Computed properties of Li2VSe2 (Fmm2)

This crystal was built from Li2VSe2 (P-4m2; itself a randomly generated crystal) by rearranging the Li and V atoms into a pattern of space group Fmm2.

The geometry is from PBEsol (VASP, 520 eV cutoff) under symmetry constraints. Single-point runs followed with r2SCAN (VASP). Values from the machine-learned potential PET-OMat-S follow a separate relaxation.

Computing times, on virtual CPUs of a shared server
Method | k-points | One run
PBEsol (VASP) | 6×6×6 | 3.2 min on 8 CPUs
r2SCAN (VASP) | 6×6×6 | 6.1 min on 8 CPUs
PET-OMat-S | n/a | under 1 s on 1 CPU
One run is the wall time to compute the 10-atom cell from scratch, at fixed geometry with those k-points, plus any analysis of its bands, orbitals and charges, which differs between methods.

The density of states is a broadened average over interpolated bands, and can be 20% or more from the value at the Fermi level itself. Bulk Li2VSe2 (Fmm2 order) was computed with parallel spins. At its relaxed geometry under PBEsol, one antiparallel start ends about 140 meV per magnetic atom higher, and no other order was tried.

The crystal is orthorhombic, Fmm2 (No. 42), with a = 8.124 Å, b = 8.387 Å, c = 11.737 Å. Its sites are Li 4a (0, 0, 0.7561), 4a (0, 0, 0.9967), 8b (1/4, 1/4, 0.2469); V 4a (0, 0, 0.2489), 4a (0, 0, 0.5025); Se 8d (0.251, 0, 0.1270), 8c (0, 0.238, 0.3740).

At 0 K, PET-OMat-S finds no imaginary vibration in a supercell of 80 atoms. In PBEsol another ordering, of space group I222, lies 73 meV/atom lower.

Formation energy (eV/atom): PBEsol gives −0.727, PET-OMat-S gives −0.792
Spin moment per atom (μB): PBEsol gives 0.60, r2SCAN gives 0.60
Volume per atom (Å³): PBEsol gives 19.99, PET-OMat-S gives 20.65
Bulk modulus (GPa): PET-OMat-S gives 31
Density of states within 0.4 eV of E_F (states/eV per atom): PBEsol gives 0.53, r2SCAN gives 0.21

It has no band gap in PBEsol, and the states at the Fermi level are mainly V d.